Relaxed surfaces of Al5Se3As3 (Cm)

Miller indices refer to the conventional cell with roughly a = 20.4 Å, b = 3.9 Å, c = 6.5 Å, beta = 90.3°. A slab's termination, or an adsorbate's site, needn't be the most stable one. Unless it was free, the lattice is the bulk crystal's, which may come from another functional.

A (201) slab (10 Al, 6 As and 6 Se atoms), relaxed in r2SCAN+rVV10 with the first 8 atoms held:
22
Lattice="3.9286 0 0 1.9643 12.0818 0 0 0 23.5176" pbc="T T F"
Al 1.964 9.63 10.408
As 1.964 1.913 10.615
Al 3.929 3.347 10.722
Se 1.964 7.396 11.059
Al 1.964 0.358 12.539
As 1.964 11.005 12.459
Se 3.929 4.701 12.755
Al 1.964 4.008 14.056
As 1.964 7.475 6.828
Se 3.929 1.134 7.175
Al 3.929 8.633 7.578
Al 1.964 0.673 8.392
Se 3.929 4.785 8.81
Al 1.964 6.305 8.974
As 3.929 10.416 9.212
Se 3.929 8.203 13.964
Al 1.964 9.545 14.45
As 1.964 1.647 14.67
Al 3.929 0.367 15.116
Al 3.929 6.281 15.336
As 1.964 5.223 16.182
Se 1.964 10.635 16.507

A (010) slab (30 Al, 18 As and 18 Se atoms), relaxed in r2SCAN+rVV10 with the first 22 atoms held:
66
Lattice="6.4921 0 0 0.1382 20.466 0 0 0 23.7415" pbc="T T F"
Se 5.733 2.122 10.889
Al 3.291 2.189 10.889
As 2.41 6.859 10.889
Al 6.435 6.934 10.889
Al 3.487 9.058 10.889
Se 5.798 9.172 10.889
As 2.507 13.58 10.889
Al 6.535 13.634 10.889
Al 3.31 15.919 10.889
As 5.751 15.91 10.889
Se 2.541 20.422 10.889
As 2.438 3.347 12.853
Al 6.466 3.401 12.853
Al 3.241 5.686 12.853
As 5.682 5.677 12.853
Se 2.472 10.189 12.853
Al 3.36 12.422 12.853
Se 5.802 12.355 12.853
As 2.479 17.092 12.853
Al 6.504 17.167 12.853
Al 3.556 19.291 12.853
Se 5.867 19.405 12.853
Se 5.736 9.161 6.56
As 2.495 6.738 6.733
As 2.536 13.457 6.742
As 5.783 16.019 6.678
Se 5.745 2.333 6.856
Se 2.556 20.403 6.982
Al 3.574 1.852 7.417
Al 0.269 7.259 7.426
Al 3.631 8.708 7.403
Al 0.303 14.024 7.429
Al 3.551 15.55 7.375
Al 3.336 12.526 8.832
Al 6.442 17.102 8.806
Al 3.536 19.3 8.844
Al 6.453 3.346 8.851
As 2.436 3.381 8.916
Al 3.206 5.721 8.858
As 5.674 5.693 8.91
Se 2.52 10.205 8.917
Se 5.806 12.371 8.924
As 2.453 17.077 8.888
Se 5.865 19.352 8.912
Se 5.737 2.138 14.817
Se 5.796 9.119 14.829
As 2.505 13.614 14.825
As 5.743 15.926 14.831
Se 2.589 20.438 14.825
Al 3.267 2.293 14.909
As 2.384 6.844 14.853
Al 6.373 6.869 14.935
Al 3.467 9.067 14.897
Al 6.522 13.579 14.891
Al 3.275 15.954 14.883
Al 0.234 3.791 16.313
Al 3.644 12.085 16.325
Al 0.338 17.492 16.316
Al 3.7 18.941 16.339
Al 3.482 5.317 16.366
Se 2.487 10.17 16.759
Se 5.814 12.566 16.886
As 2.467 3.224 17
As 2.564 16.971 17.009
As 5.714 5.786 17.064
Se 5.805 19.394 17.182

A (110) slab (15 Al, 9 As and 9 Se atoms), relaxed in r2SCAN+rVV10 with the first 11 atoms held:
33
Lattice="6.4921 0 0 0.0691 10.4198 0 0 0 24.6457" pbc="T T F"
Se 2.472 9.636 10.818
Se 5.733 1.344 11.227
Al 3.291 1.409 11.239
As 2.41 5.995 12.12
Al 6.435 6.069 12.134
Al 3.487 8.155 12.534
Se 5.798 8.267 12.556
As 2.438 2.176 13.386
Al 6.466 2.229 13.397
Al 3.241 4.474 13.828
As 5.682 4.464 13.826
Se 2.44 10.388 7.001
Se 5.725 2.32 7.322
Al 3.556 1.738 7.8
As 2.458 6.624 7.994
Se 5.725 9.019 8.416
Al 3.377 8.812 8.517
Al 0.236 6.995 8.731
Al 6.459 2.954 9.453
As 2.436 2.972 9.57
Al 3.212 5.307 9.858
As 5.666 5.206 9.994
Se 2.487 8.929 14.705
Se 5.748 0.616 15.103
Al 3.273 0.758 15.197
Al 3.718 7.278 15.869
As 2.422 5.249 16.062
Al 6.4 5.219 16.084
Se 5.825 7.464 16.684
Al 0.268 1.941 16.856
Al 3.554 3.438 17.217
As 2.505 1.292 17.445
As 5.784 3.774 17.992

A (310) slab (20 Al, 12 As and 12 Se atoms), relaxed in r2SCAN+rVV10 with the first 22 atoms held:
44
Lattice="6.4921 0 0 0.0691 11.8085 0 0 0 25.3381" pbc="T T F"
As 2.41 2.023 10.415
Se 2.472 5.888 10.374
As 2.507 9.807 10.364
Al 6.535 9.855 10.392
Al 6.435 2.088 10.452
Al 3.241 0.026 11.532
As 5.682 0.018 11.527
Al 3.487 3.929 11.512
Al 3.36 7.824 11.489
Se 5.802 7.766 11.456
Se 5.798 4.027 11.569
As 2.41 0.062 13.819
Se 2.472 3.928 13.779
As 2.507 7.847 13.769
Al 6.535 7.894 13.796
Al 6.435 0.127 13.857
Al 3.487 1.968 14.917
Se 5.802 5.806 14.86
Al 3.36 5.864 14.893
Al 3.31 9.874 14.936
As 5.751 9.866 14.932
Se 5.798 2.067 14.974
As 2.521 0.001 6.75
As 2.489 4.004 6.78
Se 2.498 7.882 6.976
Al 0.324 0.053 7.546
Al 0.279 4.141 7.587
Al 3.122 2.023 8.012
Al 3.4 5.929 7.956
Se 5.749 6.145 7.963
Al 3.256 9.82 7.985
As 5.614 2.047 8.119
Se 5.777 9.792 8.106
As 2.512 5.915 17.232
Al 6.472 5.984 17.229
Se 2.482 2.021 17.26
Al 6.499 9.841 17.29
As 2.524 9.916 17.306
Al 3.811 0.069 17.705
Al 3.78 3.954 17.775
Al 3.755 7.916 17.872
Se 5.947 3.962 18.402
As 5.968 7.881 18.644
Se 5.958 11.794 18.582
